Relaxed surfaces of Lu2Zn4HfO4S5 (I-4m2)

Miller indices refer to the conventional cell with roughly a = 3.8 Å, c = 39.2 Å. A slab's termination, or an adsorbate's site, needn't be the most stable one. Unless it was free, the lattice is the bulk crystal's, which may come from another functional.

A (001) slab (2 Hf, 4 Lu, 8 O, 10 S and 8 Zn atoms), relaxed in r2SCAN with the first 18 atoms held:
32
Lattice="5.3086 0 0 0 5.3086 0 0 0 34.8351" pbc="T T F"
Zn 0 0 13.101
Zn 2.654 2.654 13.101
S 3.981 1.327 14.485
S 1.327 3.981 14.485
Lu 2.654 0 16.425
Lu 0 2.654 16.425
O 1.327 1.327 17.346
O 3.981 3.981 17.346
O 3.981 1.327 17.728
O 1.327 3.981 17.728
Hf 0 0 18.789
Hf 2.654 2.654 18.789
O 1.327 1.327 19.849
O 3.981 3.981 19.849
O 3.981 1.327 20.231
O 1.327 3.981 20.231
Lu 2.654 0 21.152
Lu 0 2.654 21.152
Zn 0 0 8.685
S 3.822 1.486 8.934
S 1.486 3.822 8.934
Zn 2.654 0 10.347
Zn 0 2.654 10.347
S 1.32 1.32 11.733
S 3.988 3.988 11.733
S 1.317 1.337 23.091
S 3.992 3.971 23.091
Zn 0 0 24.49
Zn 2.654 2.654 24.49
S 3.821 1.167 25.9
S 1.487 4.141 25.9
Zn 0 2.654 26.139

A (1 1 14) slab (6 Hf, 12 Lu, 24 O, 30 S and 24 Zn atoms), relaxed in r2SCAN with the first 32 atoms held:
96
Lattice="5.3086 0 0 0 27.0033 0 0 0 25.4704" pbc="T T F"
O 3.981 10.423 11.539
Lu 0 12.282 11.472
Zn 0 0.961 11.711
S 1.327 2.878 11.7
O 1.327 6.781 11.743
S 1.327 26.058 11.732
Hf 0 8.74 11.772
O 1.327 10.7 11.802
S 1.327 14.603 11.844
Zn 0 16.52 11.833
S 1.327 18.426 11.812
Zn 0 20.334 11.792
S 1.327 22.242 11.772
Zn 0 24.15 11.752
O 3.981 7.058 12.006
Lu 0 5.199 12.072
Lu 2.654 10.455 13.398
O 1.327 8.597 13.465
S 3.981 1.051 13.626
Zn 2.654 26.138 13.637
O 3.981 4.954 13.669
Hf 2.654 6.914 13.698
O 3.981 8.874 13.728
S 3.981 16.6 13.738
Zn 2.654 18.508 13.718
S 3.981 20.416 13.698
Zn 2.654 22.324 13.679
S 3.981 24.231 13.658
S 3.981 12.777 13.77
Zn 2.654 14.694 13.759
O 1.327 5.231 13.932
Lu 2.654 3.373 13.998
O 3.94 13.96 7.636
S 1.423 2.761 7.721
S 1.419 6.674 7.724
Lu 5.086 15.714 7.651
S 1.272 18.063 7.801
S 1.379 22.043 7.824
S 1.388 25.917 7.786
O 1.319 10.815 7.941
O 1.121 14.269 7.971
Zn 0.437 4.727 8.249
Zn 0.356 0.869 8.299
Lu 0.25 8.988 8.277
O 4.063 10.666 8.285
Hf 5.266 12.373 8.257
Zn 0.349 20.089 8.321
Zn 0.353 23.997 8.348
Lu 2.614 14.17 9.416
Zn 2.631 2.816 9.702
S 3.997 4.703 9.738
Zn 2.628 25.98 9.744
S 3.96 0.884 9.805
Hf 2.644 10.717 9.76
O 1.353 12.393 9.795
Zn 2.532 18.257 9.773
Zn 2.632 22.108 9.779
O 4.367 8.404 9.876
O 3.989 12.614 9.89
S 3.983 16.398 9.888
S 3.945 20.166 9.855
S 3.95 24.042 9.852
O 1.605 8.974 9.967
Lu 2.745 7.072 10.126
Lu 0.09 8.582 15.344
O 4.26 6.681 15.504
O 1.334 3.04 15.581
O 1.713 7.25 15.595
S 1.295 18.616 15.618
S 1.291 22.492 15.616
S 1.329 26.26 15.582
O 4.007 3.261 15.675
Hf 5.298 4.937 15.711
S 1.343 10.951 15.732
S 1.306 14.77 15.665
Zn 5.282 16.677 15.727
Zn 5.286 20.549 15.692
Zn 5.187 24.401 15.697
Zn 5.285 12.839 15.768
Lu 5.268 1.484 16.054
Zn 3.007 18.661 17.122
Zn 3.003 22.569 17.15
Hf 2.612 3.281 17.213
O 1.408 4.988 17.185
Lu 2.904 6.666 17.194
Zn 3.091 10.927 17.221
Zn 3.011 14.785 17.171
O 3.775 1.385 17.499
O 3.973 4.839 17.529
S 4.034 20.615 17.647
S 4.073 8.98 17.747
S 4.077 12.894 17.75
S 4.042 16.74 17.684
S 3.926 24.595 17.67
O 1.286 1.695 17.835
Lu 2.431 26.944 17.82

A (001) slab (1 Hf, 2 Lu, 4 O, 5 S and 4 Zn atoms), relaxed in r2SCAN with the first 8 atoms held:
16
Lattice="3.7537 0 0 0 3.7537 0 0 0 34.453" pbc="T T F"
S 0 1.877 12.984
Zn 0 0 14.367
S 1.877 0 15.737
Zn 1.877 1.877 17.107
S 0 1.877 18.478
Zn 0 0 19.849
S 1.877 0 21.219
Zn 1.877 1.877 22.588
O 1.877 0 7.805
Hf 0 0 8.685
O 0 1.877 9.542
O 1.877 0 10.305
Lu 1.877 1.877 11.089
S 0 1.877 23.953
Lu 0 0 25.783
O 1.877 0 26.543

A (101) slab (3 Hf, 6 Lu, 12 O, 15 S and 12 Zn atoms), relaxed in r2SCAN with the first 18 atoms held:
48
Lattice="3.7537 0 0 -1.8769 19.6847 0 0 0 26.2112" pbc="T T F"
O 1.877 18.092 11.118
O 0 0.899 11.357
Lu 1.877 1.816 11.444
S 0 6.487 11.892
Zn 1.877 7.851 12.023
S 0 11.945 12.415
Zn 1.877 13.308 12.545
O 0 17.533 12.95
Hf 1.877 18.969 13.087
O 1.877 0.34 13.188
S 1.877 3.569 13.498
Zn 0 4.945 13.63
S 1.877 9.037 14.022
Zn 0 10.402 14.152
S 1.877 14.506 14.545
Lu 0 16.437 14.73
O 1.877 17.735 14.855
O 0 0.541 15.093
O 0 1.057 7.67
Lu 1.877 1.977 7.885
S 0 6.806 7.951
S 0 12.23 8.512
Zn 1.877 7.857 8.627
Zn 1.877 13.255 9.197
O 0 18.179 9.197
O 1.877 0.856 9.548
Hf 1.877 19.347 9.531
S 1.877 3.95 9.588
Zn 0 5.404 9.811
S 1.877 9.409 10.263
Zn 0 10.812 10.36
S 1.877 14.913 10.738
Lu 0 16.855 10.915
Lu 1.877 1.414 15.38
S 0 6.194 15.602
Zn 1.877 7.55 15.892
S 0 11.692 16.159
Zn 1.877 13.134 16.53
O 0 17.082 16.669
Hf 1.877 18.564 16.786
Zn 0 4.325 16.893
O 0 19.568 16.912
S 1.877 3.222 17.374
Zn 0 9.828 17.437
S 1.877 8.66 17.897
S 1.877 14.439 18.38
Lu 0 16.35 18.554
O 1.877 17.618 18.565

A (103) slab (3 Hf, 6 Lu, 12 O, 15 S and 12 Zn atoms), relaxed in r2SCAN with the first 18 atoms held:
48
Lattice="3.7537 0 0 -1.8769 20.388 0 0 0 25.8981" pbc="T T F"
Zn 1.877 11.812 11.063
O 1.877 19.183 11.228
Lu 0 20.068 11.482
S 1.877 7.343 11.731
Zn 0 8.661 12.11
O 0 15.892 12.235
Hf 1.877 17.278 12.633
S 0 4.19 12.778
O 0 18.297 12.926
Zn 1.877 5.507 13.157
S 1.877 12.623 13.248
S 1.877 1.027 13.822
Lu 0 14.488 13.784
O 1.877 15.741 14.144
Zn 0 2.356 14.204
S 0 9.459 14.292
Zn 1.877 10.775 14.67
O 1.877 18.146 14.835
O 1.877 19.972 7.662
Lu 1.877 0.444 8.041
S 1.877 8.366 7.971
O 0 17.159 8.681
Zn 0 9.224 8.81
S 0 5.22 8.995
Hf 1.877 18.217 9.211
Zn 1.877 6.495 9.369
O 0 19.421 9.471
S 1.877 13.687 9.719
S 1.877 2.074 10.109
Lu 0 15.468 10.096
Zn 0 3.529 10.439
O 1.877 16.76 10.6
S 0 10.492 10.711
Lu 0 18.967 15.174
S 1.877 6.395 15.382
O 0 14.746 15.83
Zn 0 7.742 15.857
Hf 1.877 16.243 16.134
Zn 1.877 4.402 16.304
S 0 3.172 16.515
O 0 17.165 16.463
S 1.877 11.821 16.996
Zn 0 1.027 17.318
Lu 0 13.794 17.572
S 0 20.286 17.59
Zn 1.877 9.707 17.766
O 1.877 14.936 17.78
S 0 8.47 18.046
